Relaxed structures from a DFT study of Pd at the Σ13 (320)[001] symmetric tilt grain boundary in fcc Cu

They can include metastable forms and reference structures, such as a clean host or a free molecule. Learned potentials proposed many of the starting structures, and made any amorphous part.

A periodic cell (Cu149Pd), relaxed in r2SCAN with the first 24 atoms held:
150
Lattice="5.3635 6.4461 0 -5.3635 6.4461 0 0 0 25.2424" pbc="T T T"
Cu -1.787 2.502 0
Cu 1.788 2.502 0
Cu -3.575 6.273 0
Cu 0 6.273 0
Cu 3.576 6.273 0
Cu 0 8.948 0
Cu -1.787 4.928 1.133
Cu 1.788 4.928 1.133
Cu 0 11.374 1.133
Cu 0 1.008 1.271
Cu -1.787 7.453 1.271
Cu 1.788 7.454 1.271
Cu 0 3.432 1.736
Cu -1.787 9.878 1.736
Cu 1.788 9.878 1.736
Cu 0 3.432 23.506
Cu -1.787 9.878 23.506
Cu 1.788 9.878 23.506
Cu 0 1.008 23.971
Cu -1.787 7.453 23.971
Cu 1.788 7.454 23.971
Cu -1.787 4.928 24.109
Cu 1.788 4.928 24.109
Cu 0 11.374 24.109
Cu -3.576 5.953 2.448
Cu 0 5.955 2.447
Cu 3.575 5.955 2.447
Cu -3.576 8.454 2.712
Cu -0.001 8.453 2.712
Cu 3.577 8.453 2.713
Cu -1.786 4.432 3.436
Cu 1.788 4.433 3.435
Cu -0.003 10.878 3.436
Cu 0.002 0.514 3.81
Cu -1.79 6.96 3.81
Cu 1.787 6.962 3.811
Cu 0.002 2.965 4.278
Cu -1.791 9.411 4.278
Cu 1.787 9.412 4.272
Cu -3.575 5.444 4.88
Cu 0.001 5.451 4.877
Cu 3.575 5.451 4.877
Cu -3.576 7.943 5.254
Cu -0.005 7.946 5.251
Cu 3.58 7.945 5.251
Cu -1.783 3.958 5.85
Cu 1.788 3.961 5.848
Cu -0.005 10.404 5.85
Cu -5.36 6.443 6.302
Cu -1.792 6.443 6.302
Cu 1.787 6.453 6.304
Cu 1.787 8.936 6.732
Cu 0.007 2.488 6.754
Cu -1.796 8.934 6.754
Cu 0.003 4.954 7.347
Cu 3.573 4.955 7.347
Cu -3.575 4.942 7.357
Cu -3.577 7.438 7.732
Cu -0.015 7.444 7.726
Cu 3.588 7.444 7.726
Cu -1.775 3.481 8.315
Cu 1.788 3.486 8.32
Cu -0.013 9.928 8.314
Cu -1.793 5.925 8.804
Cu 1.788 5.95 8.795
Cu 0.004 12.372 8.803
Cu 1.787 8.463 9.115
Cu 0.017 2.012 9.18
Cu -1.805 8.458 9.18
Cu -3.576 4.416 9.903
Cu 0.032 4.461 9.875
Cu 3.544 4.461 9.875
Cu -3.576 6.925 10.176
Cu -0.018 6.935 10.165
Cu 3.593 6.935 10.165
Cu -1.705 3.057 10.82
Cu -0.084 9.503 10.82
Cu 1.788 3.002 10.881
Cu -1.792 5.433 11.349
Cu 0.004 11.879 11.349
Cu 1.788 5.419 11.357
Cu -0.003 1.505 11.5
Cu -1.785 7.95 11.5
Pd 1.787 8.052 11.54
Cu -0.002 3.908 12.633
Cu -3.576 6.617 12.631
Cu -1.786 10.354 12.633
Cu 1.788 10.434 12.643
Cu -0.018 6.553 12.651
Cu 3.595 6.554 12.65
Cu -0.009 1.486 13.768
Cu -1.779 7.932 13.768
Cu -1.805 5.402 13.911
Cu 1.788 5.374 13.903
Cu 1.789 7.859 13.878
Cu 0.017 11.848 13.91
Cu -1.804 2.971 14.37
Cu 1.788 2.966 14.367
Cu 0.019 9.417 14.369
Cu -3.576 6.905 15.086
Cu -0.025 6.887 15.107
Cu 3.602 6.886 15.107
Cu -0.009 4.394 15.342
Cu 3.585 4.393 15.342
Cu -3.576 4.399 15.366
Cu 0.004 1.979 16.077
Cu -1.791 8.424 16.076
Cu 1.788 8.425 16.126
Cu 1.788 5.898 16.44
Cu -1.799 5.893 16.46
Cu 0.011 12.339 16.46
Cu -1.782 3.447 16.922
Cu 1.788 3.452 16.912
Cu -0.006 9.893 16.923
Cu -3.575 7.413 17.522
Cu -0.008 7.413 17.53
Cu 3.584 7.413 17.53
Cu -3.576 4.912 17.901
Cu 0.001 4.92 17.888
Cu 3.574 4.92 17.888
Cu 0.005 2.464 18.493
Cu -1.792 8.91 18.493
Cu 1.788 8.91 18.514
Cu -1.791 6.421 18.948
Cu 1.788 6.422 18.939
Cu 0.003 12.867 18.948
Cu -1.783 3.936 19.395
Cu 1.788 3.937 19.391
Cu -0.005 10.382 19.395
Cu -3.575 7.926 19.995
Cu -0.002 7.927 19.996
Cu 3.579 7.927 19.996
Cu -3.576 5.429 20.369
Cu 0.002 5.432 20.363
Cu 3.574 5.432 20.363
Cu 0.002 2.952 20.968
Cu -1.789 9.398 20.967
Cu 1.788 9.399 20.974
Cu 0 0.503 21.435
Cu -1.788 6.949 21.435
Cu 1.788 6.95 21.432
Cu -1.786 4.422 21.808
Cu 1.788 4.423 21.807
Cu -0.002 10.868 21.808
Cu -3.575 8.448 22.533
Cu 0 8.447 22.532
Cu 3.577 8.447 22.532
Cu -3.576 5.949 22.795
Cu 0.001 5.95 22.794
Cu 3.575 5.95 22.794

A slab (Cu149Pd), relaxed in r2SCAN with the first 24 atoms held:
150
Lattice="5.3635 6.4461 0 -5.3635 6.4461 0 0 0 37.28" pbc="T T F"
Cu 0.001 3.443 16.398
Cu -1.787 9.889 16.398
Cu 1.788 9.889 16.398
Cu 0.001 1.024 16.873
Cu -1.787 7.47 16.873
Cu 1.788 7.47 16.873
Cu -1.787 4.942 17.011
Cu 1.788 4.942 17.011
Cu 0.001 11.388 17.011
Cu -1.787 2.52 18.138
Cu 1.788 2.519 18.138
Cu -3.575 6.287 18.144
Cu 0.001 6.287 18.144
Cu 3.576 6.287 18.144
Cu 0.001 8.966 18.138
Cu -1.787 4.937 19.281
Cu 1.788 4.937 19.281
Cu 0.001 11.383 19.281
Cu 0.001 1.023 19.424
Cu -1.787 7.469 19.424
Cu 1.788 7.469 19.424
Cu 0.001 3.444 19.907
Cu -1.787 9.89 19.907
Cu 1.788 9.89 19.907
Cu 0.002 1.533 6.512
Cu -1.842 7.876 6.468
Cu 1.847 7.876 6.468
Cu -1.798 5.453 6.937
Cu 1.802 5.454 6.938
Cu 0.002 11.979 6.926
Pd 0.002 9.454 7.217
Cu -1.805 2.983 7.362
Cu 1.809 2.983 7.362
Cu -3.581 6.949 7.843
Cu 0.002 6.91 7.807
Cu 3.585 6.949 7.843
Cu 0.002 4.44 8.276
Cu -3.563 4.485 8.313
Cu 3.566 4.485 8.313
Cu -1.78 8.444 8.849
Cu 1.784 8.445 8.849
Cu 0.002 2.006 8.873
Cu -1.777 5.962 9.347
Cu 1.78 5.963 9.348
Cu 0.002 12.411 9.356
Cu -1.789 3.482 9.826
Cu 1.793 3.482 9.825
Cu 0.001 9.929 9.816
Cu 0.002 7.447 10.344
Cu -3.567 7.452 10.348
Cu 3.57 7.452 10.348
Cu -3.573 4.967 10.805
Cu 0.001 4.959 10.797
Cu 3.576 4.967 10.806
Cu 0.001 2.487 11.336
Cu -1.783 8.932 11.328
Cu 1.786 8.932 11.328
Cu 0.001 0.019 11.827
Cu -1.784 6.46 11.825
Cu 1.786 6.46 11.825
Cu -1.788 3.962 12.285
Cu 1.79 3.962 12.285
Cu 0.001 10.411 12.279
Cu -3.572 7.952 12.852
Cu 0.001 7.952 12.851
Cu 3.574 7.952 12.852
Cu -3.574 5.463 13.262
Cu 0.001 5.46 13.26
Cu 3.576 5.464 13.262
Cu 0.001 2.972 13.834
Cu -1.785 9.419 13.832
Cu 1.787 9.419 13.832
Cu 0.001 0.527 14.321
Cu -1.786 6.973 14.32
Cu 1.787 6.973 14.32
Cu -1.787 4.44 14.703
Cu 1.79 4.44 14.703
Cu 0.001 10.889 14.7
Cu -3.575 8.464 15.41
Cu 0.001 8.464 15.411
Cu 3.576 8.464 15.411
Cu -3.574 5.968 15.692
Cu 0 5.968 15.692
Cu 3.576 5.968 15.693
Cu -3.575 5.968 20.596
Cu 0.001 5.969 20.596
Cu 3.576 5.968 20.596
Cu -3.575 8.463 20.883
Cu 0 8.463 20.883
Cu 3.576 8.463 20.883
Cu -1.787 4.442 21.593
Cu 1.789 4.442 21.593
Cu 0.001 10.888 21.593
Cu 0.001 0.528 21.972
Cu -1.787 6.974 21.972
Cu 1.789 6.974 21.972
Cu 0.001 2.973 22.46
Cu -1.787 9.42 22.46
Cu 1.789 9.419 22.46
Cu -3.574 5.463 23.027
Cu 0.001 5.463 23.027
Cu 3.577 5.463 23.027
Cu -3.574 7.953 23.443
Cu 0.001 7.953 23.443
Cu 3.577 7.953 23.443
Cu -1.787 3.966 24.016
Cu 1.789 3.966 24.016
Cu 0.001 10.412 24.016
Cu 0.001 0.015 24.469
Cu -1.787 6.461 24.469
Cu 1.789 6.461 24.469
Cu 0.001 2.488 24.96
Cu -1.787 8.934 24.959
Cu 1.789 8.934 24.959
Cu -3.575 4.966 25.486
Cu 0.001 4.966 25.486
Cu 3.577 4.966 25.486
Cu -3.574 7.455 25.945
Cu 0.001 7.455 25.945
Cu 3.577 7.455 25.945
Cu -1.786 3.479 26.482
Cu 1.789 3.479 26.482
Cu 0.001 9.925 26.482
Cu -1.786 5.963 26.953
Cu 1.789 5.964 26.953
Cu 0.002 12.41 26.953
Cu 0.002 2.005 27.442
Cu -1.786 8.451 27.442
Cu 1.79 8.451 27.442
Cu -3.574 4.476 27.949
Cu 0.002 4.476 27.949
Cu 3.578 4.476 27.949
Cu -3.574 6.973 28.416
Cu 0.002 6.973 28.416
Cu 3.578 6.973 28.416
Cu -1.785 2.976 28.999
Cu 1.79 2.976 28.999
Cu 0.003 9.422 28.999
Cu -1.785 5.462 29.463
Cu 1.79 5.462 29.463
Cu 0.002 11.908 29.463
Cu 0.002 1.509 29.915
Cu -1.785 7.955 29.915
Cu 1.79 7.955 29.915
Cu 0.003 3.991 30.351
Cu -1.785 10.438 30.352
Cu 1.791 10.437 30.352
Cu -3.573 6.47 30.772
Cu 0.002 6.47 30.772
Cu 3.578 6.47 30.772

A slab (Cu149Pd), relaxed in r2SCAN with the first 24 atoms held:
150
Lattice="5.3635 6.4461 0 -5.3635 6.4461 0 0 0 37.28" pbc="T T F"
Cu 0.001 3.443 16.398
Cu -1.787 9.889 16.398
Cu 1.788 9.889 16.398
Cu 0.001 1.024 16.873
Cu -1.787 7.47 16.873
Cu 1.788 7.47 16.873
Cu -1.787 4.942 17.011
Cu 1.788 4.942 17.011
Cu 0.001 11.388 17.011
Cu -1.787 2.52 18.138
Cu 1.788 2.519 18.138
Cu -3.575 6.287 18.144
Cu 0.001 6.287 18.144
Cu 3.576 6.287 18.144
Cu 0.001 8.966 18.138
Cu -1.787 4.937 19.281
Cu 1.788 4.937 19.281
Cu 0.001 11.383 19.281
Cu 0.001 1.023 19.424
Cu -1.787 7.469 19.424
Cu 1.788 7.469 19.424
Cu 0.001 3.444 19.907
Cu -1.787 9.89 19.907
Cu 1.788 9.89 19.907
Cu 0.002 1.496 6.509
Cu -1.786 7.942 6.509
Cu 1.79 7.942 6.509
Cu -1.786 5.474 6.939
Cu 1.79 5.474 6.939
Cu 0.002 11.921 6.939
Cu -1.786 2.986 7.36
Cu 1.79 2.986 7.36
Cu 0.002 9.432 7.359
Cu -3.574 6.944 7.829
Cu 0.002 6.944 7.829
Cu 3.578 6.944 7.829
Cu -3.574 4.456 8.282
Cu 0.002 4.455 8.281
Cu 3.578 4.456 8.282
Cu 0.002 2.005 8.866
Cu -1.786 8.452 8.866
Cu 1.79 8.451 8.866
Cu -1.786 5.961 9.347
Cu 1.79 5.961 9.347
Cu 0.002 12.407 9.347
Cu -1.786 3.485 9.824
Cu 1.789 3.485 9.824
Cu 0.001 9.931 9.824
Cu -3.574 7.449 10.346
Cu 0.001 7.449 10.347
Cu 3.577 7.449 10.347
Cu -3.574 4.963 10.797
Cu 0.001 4.963 10.797
Cu 3.577 4.963 10.797
Cu 0.001 2.487 11.333
Cu -1.787 8.933 11.333
Cu 1.789 8.933 11.333
Cu 0.001 0.013 11.824
Cu -1.787 6.459 11.823
Cu 1.789 6.459 11.824
Cu -1.787 3.963 12.284
Cu 1.789 3.963 12.284
Cu 0.001 10.409 12.284
Cu -3.575 7.951 12.85
Cu 0.001 7.951 12.85
Cu 3.577 7.951 12.85
Cu -3.575 5.461 13.259
Cu 0.001 5.461 13.259
Cu 3.577 5.461 13.259
Cu 0.001 2.972 13.834
Cu -1.787 9.418 13.834
Cu 1.789 9.418 13.834
Cu 0.001 0.527 14.32
Cu -1.787 6.973 14.319
Cu 1.789 6.973 14.32
Cu -1.787 4.44 14.703
Cu 1.789 4.44 14.703
Cu 0.001 10.886 14.703
Cu -3.575 8.463 15.41
Cu 0 8.463 15.411
Cu 3.576 8.463 15.41
Cu -3.575 5.968 15.691
Cu 0.001 5.968 15.691
Cu 3.576 5.968 15.692
Cu -3.575 5.969 20.595
Cu 0.001 5.969 20.595
Cu 3.577 5.968 20.595
Cu -3.575 8.464 20.882
Cu 0.001 8.463 20.883
Cu 3.576 8.463 20.882
Cu -1.787 4.442 21.592
Cu 1.79 4.443 21.592
Cu 0.001 10.889 21.595
Cu 0.001 0.528 21.972
Cu -1.787 6.973 21.972
Cu 1.79 6.973 21.972
Cu 0.002 2.975 22.458
Cu -1.785 9.419 22.46
Cu 1.788 9.419 22.46
Cu -3.575 5.463 23.028
Cu 0.001 5.464 23.027
Cu 3.578 5.463 23.028
Cu -3.574 7.953 23.442
Cu 0.001 7.952 23.445
Cu 3.578 7.953 23.442
Cu -1.788 3.967 24.014
Cu 1.791 3.967 24.014
Cu 0.001 10.409 24.021
Cu 0.001 0.015 24.468
Cu -1.789 6.462 24.468
Cu 1.791 6.462 24.468
Cu 0.001 2.491 24.955
Cu -1.788 8.932 24.96
Cu 1.79 8.932 24.961
Cu -3.577 4.964 25.488
Cu 0.001 4.971 25.482
Cu 3.58 4.963 25.488
Cu -3.58 7.452 25.945
Cu 0.002 7.457 25.947
Cu 3.584 7.452 25.945
Cu -1.784 3.481 26.475
Cu 1.788 3.481 26.475
Cu 0.002 9.92 26.488
Cu -1.791 5.965 26.949
Cu 1.795 5.965 26.95
Cu 0.002 12.402 26.957
Cu 0.003 2.006 27.438
Cu -1.81 8.441 27.441
Cu 1.815 8.441 27.441
Cu 0.003 4.479 27.943
Cu -3.554 4.488 27.959
Cu 3.56 4.488 27.959
Cu 0.003 6.945 28.403
Cu -3.593 6.973 28.424
Cu 3.598 6.972 28.425
Cu -1.764 2.996 28.989
Cu 1.77 2.996 28.989
Pd 0.003 9.405 29.098
Cu -1.777 5.491 29.47
Cu 1.783 5.491 29.471
Cu 0.003 11.927 29.492
Cu 0.003 1.53 29.928
Cu -1.87 7.946 29.952
Cu 1.876 7.946 29.952
Cu 0.003 4.033 30.361
Cu -1.874 10.469 30.406
Cu 1.881 10.469 30.407
Cu -3.596 6.469 30.802
Cu 0.003 6.542 30.768
Cu 3.601 6.468 30.803

A slab (Cu149Pd), relaxed in r2SCAN with the first 24 atoms held:
150
Lattice="5.3635 6.4461 0 -5.3635 6.4461 0 0 0 37.28" pbc="T T F"
Cu 0.001 3.443 16.398
Cu -1.787 9.889 16.398
Cu 1.788 9.889 16.398
Cu 0.001 1.024 16.873
Cu -1.787 7.47 16.873
Cu 1.788 7.47 16.873
Cu -1.787 4.942 17.011
Cu 1.788 4.942 17.011
Cu 0.001 11.388 17.011
Cu -1.787 2.52 18.138
Cu 1.788 2.519 18.138
Cu -3.575 6.287 18.144
Cu 0.001 6.287 18.144
Cu 3.576 6.287 18.144
Cu 0.001 8.966 18.138
Cu -1.787 4.937 19.281
Cu 1.788 4.937 19.281
Cu 0.001 11.383 19.281
Cu 0.001 1.023 19.424
Cu -1.787 7.469 19.424
Cu 1.788 7.469 19.424
Cu 0.001 3.444 19.907
Cu -1.787 9.89 19.907
Cu 1.788 9.89 19.907
Cu 0.002 1.496 6.51
Cu -1.785 7.943 6.51
Cu 1.79 7.942 6.51
Cu -1.786 5.474 6.94
Cu 1.79 5.474 6.94
Cu 0.002 11.921 6.94
Cu -1.786 2.986 7.36
Cu 1.79 2.986 7.36
Cu 0.002 9.432 7.36
Cu -3.574 6.944 7.829
Cu 0.002 6.944 7.829
Cu 3.578 6.944 7.829
Cu -3.574 4.456 8.282
Cu 0.002 4.456 8.282
Cu 3.578 4.456 8.282
Cu 0.002 2.006 8.867
Cu -1.786 8.452 8.867
Cu 1.79 8.452 8.867
Cu -1.786 5.961 9.347
Cu 1.79 5.961 9.347
Cu 0.002 12.407 9.347
Cu -1.786 3.485 9.825
Cu 1.789 3.485 9.825
Cu 0.001 9.931 9.825
Cu -3.574 7.449 10.347
Cu 0.001 7.449 10.347
Cu 3.577 7.449 10.347
Cu -3.574 4.963 10.798
Cu 0.001 4.963 10.797
Cu 3.577 4.963 10.797
Cu 0.001 2.487 11.334
Cu -1.787 8.933 11.334
Cu 1.789 8.933 11.333
Cu 0.001 0.013 11.824
Cu -1.787 6.459 11.823
Cu 1.789 6.459 11.824
Cu -1.787 3.963 12.285
Cu 1.789 3.963 12.284
Cu 0.001 10.409 12.285
Cu 0.001 7.951 12.85
Cu -3.575 7.951 12.85
Cu 3.577 7.951 12.85
Cu -3.574 5.461 13.259
Cu 0.001 5.461 13.259
Cu 3.577 5.461 13.259
Cu 0.001 2.971 13.834
Cu -1.787 9.418 13.834
Cu 1.789 9.418 13.834
Cu 0.001 0.526 14.32
Cu -1.787 6.973 14.319
Cu 1.789 6.973 14.32
Cu -1.786 4.44 14.703
Cu 1.789 4.44 14.703
Cu 0.001 10.886 14.703
Cu -3.575 8.463 15.411
Cu 0.001 8.463 15.411
Cu 3.576 8.463 15.411
Cu -3.575 5.967 15.691
Cu 0.001 5.968 15.691
Cu 3.576 5.968 15.692
Cu -3.575 5.968 20.597
Cu 0.001 5.968 20.596
Cu 3.577 5.968 20.596
Cu -3.575 8.463 20.884
Cu 0.001 8.464 20.882
Cu 3.576 8.464 20.882
Cu -1.787 4.442 21.593
Cu 1.789 4.443 21.593
Cu 0.002 10.889 21.593
Cu 0.001 0.528 21.971
Cu -1.786 6.974 21.971
Cu 1.789 6.974 21.971
Cu 0.001 2.973 22.459
Cu -1.786 9.419 22.46
Cu 1.789 9.42 22.46
Cu -3.574 5.463 23.032
Cu 0.001 5.463 23.027
Cu 3.577 5.463 23.027
Cu -3.574 7.952 23.444
Cu 0.002 7.953 23.443
Cu 3.577 7.953 23.443
Cu -1.787 3.966 24.014
Cu 1.789 3.966 24.017
Cu 0.002 10.413 24.014
Cu 0.001 0.016 24.467
Cu -1.786 6.462 24.467
Cu 1.789 6.461 24.467
Cu 0.001 2.488 24.957
Cu -1.787 8.934 24.957
Cu 1.789 8.936 24.957
Cu -3.574 4.965 25.497
Cu 0.001 4.965 25.486
Cu 3.577 4.966 25.486
Cu -3.574 7.455 25.945
Cu 0.002 7.456 25.942
Cu 3.577 7.455 25.943
Cu -1.787 3.479 26.48
Cu 1.789 3.477 26.484
Cu 0.003 9.925 26.479
Cu -1.785 5.964 26.949
Cu 0.001 12.41 26.949
Cu 1.79 5.962 26.951
Cu 0.001 2.004 27.44
Cu 1.79 8.448 27.439
Cu -1.784 8.45 27.439
Cu 3.575 4.473 27.95
Cu -3.573 4.474 27.97
Cu 0.005 4.473 27.95
Cu -3.573 6.974 28.413
Cu 0.004 6.966 28.413
Cu 3.576 6.966 28.413
Cu -1.782 2.972 28.98
Cu 1.791 2.97 29.011
Cu 0 9.418 28.98
Cu 1.791 5.447 29.467
Cu -1.783 5.476 29.455
Cu 0 11.923 29.455
Cu -0.011 1.515 29.911
Cu 1.79 7.919 29.911
Cu -1.771 7.961 29.911
Cu -0.011 3.987 30.355
Cu -1.77 10.434 30.355
Pd 1.79 10.418 30.514
Cu -3.573 6.542 30.781
Cu 0.002 6.461 30.776
Cu 3.579 6.462 30.776

A slab (Cu150Pd), relaxed in r2SCAN with the first 24 atoms held:
151
Lattice="5.3635 6.4461 0 -5.3635 6.4461 0 0 0 37.28" pbc="T T F"
Cu 0.001 3.443 16.398
Cu -1.787 9.889 16.398
Cu 1.788 9.889 16.398
Cu 0.001 1.024 16.873
Cu -1.787 7.47 16.873
Cu 1.788 7.47 16.873
Cu -1.787 4.942 17.011
Cu 1.788 4.942 17.011
Cu 0.001 11.388 17.011
Cu -1.787 2.52 18.138
Cu 1.788 2.519 18.138
Cu -3.575 6.287 18.144
Cu 0.001 6.287 18.144
Cu 3.576 6.287 18.144
Cu 0.001 8.966 18.138
Cu -1.787 4.937 19.281
Cu 1.788 4.937 19.281
Cu 0.001 11.383 19.281
Cu 0.001 1.023 19.424
Cu -1.787 7.469 19.424
Cu 1.788 7.469 19.424
Cu 0.001 3.444 19.907
Cu -1.787 9.89 19.907
Cu 1.788 9.89 19.907
Cu 0.003 1.498 6.511
Cu -1.786 7.945 6.511
Cu 1.79 7.944 6.511
Cu -1.786 5.476 6.941
Cu 1.79 5.476 6.941
Cu 0.002 11.922 6.941
Cu -1.786 2.988 7.36
Cu 1.79 2.988 7.361
Cu 0.002 9.434 7.361
Cu -3.573 6.946 7.83
Cu 0.002 6.945 7.83
Cu 3.578 6.946 7.83
Cu -3.573 4.457 8.283
Cu 0.002 4.457 8.283
Cu 3.578 4.457 8.283
Cu 0.002 2.007 8.867
Cu -1.786 8.453 8.867
Cu 1.79 8.453 8.867
Cu -1.786 5.962 9.348
Cu 1.79 5.962 9.348
Cu 0.002 12.409 9.348
Cu -1.786 3.486 9.825
Cu 1.789 3.486 9.825
Cu 0.002 9.932 9.825
Cu -3.574 7.45 10.347
Cu 0.001 7.45 10.347
Cu 3.577 7.45 10.348
Cu -3.574 4.964 10.798
Cu 0.001 4.964 10.798
Cu 3.577 4.964 10.798
Cu 0.001 2.488 11.334
Cu -1.787 8.934 11.334
Cu 1.789 8.934 11.334
Cu 0.001 0.014 11.824
Cu -1.787 6.46 11.824
Cu 1.789 6.46 11.824
Cu -1.787 3.964 12.285
Cu 1.789 3.964 12.285
Cu 0.001 10.41 12.285
Cu -3.575 7.951 12.85
Cu 0.001 7.951 12.85
Cu 3.577 7.951 12.85
Cu -3.574 5.462 13.259
Cu 0.001 5.461 13.259
Cu 3.577 5.461 13.259
Cu 0.001 2.972 13.834
Cu -1.786 9.418 13.834
Cu 1.789 9.418 13.834
Cu 0.001 0.527 14.32
Cu -1.787 6.973 14.32
Cu 1.789 6.973 14.32
Cu -1.787 4.441 14.703
Cu 1.789 4.441 14.704
Cu 0.001 10.887 14.703
Cu -3.575 8.464 15.41
Cu 0.001 8.464 15.411
Cu 3.576 8.464 15.411
Cu -3.575 5.968 15.691
Cu 0.001 5.968 15.691
Cu 3.576 5.968 15.692
Cu -3.575 5.969 20.595
Cu 0 5.969 20.595
Cu 3.577 5.969 20.595
Cu -3.575 8.464 20.882
Cu 0.001 8.463 20.883
Cu 3.576 8.463 20.883
Cu -1.786 4.443 21.592
Cu 1.789 4.443 21.594
Cu 0.001 10.889 21.592
Cu 0.002 0.529 21.973
Cu -1.787 6.975 21.973
Cu 1.789 6.974 21.972
Cu 0.001 2.974 22.46
Cu -1.786 9.42 22.459
Cu 1.789 9.42 22.458
Cu -3.574 5.464 23.026
Cu 0.001 5.464 23.025
Cu 3.578 5.464 23.025
Cu -3.574 7.955 23.444
Cu 0.002 7.953 23.443
Cu 3.577 7.952 23.444
Cu -1.788 3.967 24.013
Cu 1.789 3.966 24.019
Cu 0.003 10.413 24.013
Cu 0.002 0.017 24.469
Cu -1.787 6.463 24.469
Cu 1.789 6.46 24.47
Cu -0.002 2.489 24.958
Cu -1.783 8.936 24.958
Cu 1.789 8.934 24.956
Cu -3.574 4.97 25.486
Cu 0.001 4.967 25.483
Cu 3.578 4.967 25.483
Cu -3.574 7.459 25.943
Cu 0.004 7.452 25.945
Cu 3.575 7.452 25.946
Cu -1.791 3.48 26.477
Cu 1.79 3.479 26.484
Cu 0.006 9.927 26.478
Cu -1.785 5.968 26.952
Cu 1.79 5.961 26.96
Cu 0.001 12.414 26.952
Cu -0.007 2 27.441
Cu -1.777 8.447 27.44
Cu 1.79 8.448 27.439
Cu -0.009 4.478 27.948
Cu 3.589 4.479 27.948
Cu -3.573 4.481 27.95
Cu -3.573 6.963 28.414
Cu 0.001 6.971 28.426
Cu 3.579 6.971 28.426
Cu 1.79 2.99 28.934
Cu -1.796 2.98 28.988
Cu 0.014 9.426 28.988
Cu -1.785 5.461 29.466
Cu 1.791 5.452 29.466
Cu 0.003 11.908 29.466
Cu -0.031 1.504 29.934
Cu -1.752 7.95 29.933
Cu 1.79 7.955 29.917
Cu -0.018 3.986 30.383
Cu -1.764 10.432 30.383
Cu 1.79 10.451 30.351
Cu -3.573 6.482 30.81
Cu 0.018 6.45 30.784
Cu 3.563 6.45 30.785
Pd 1.791 2.519 31.415
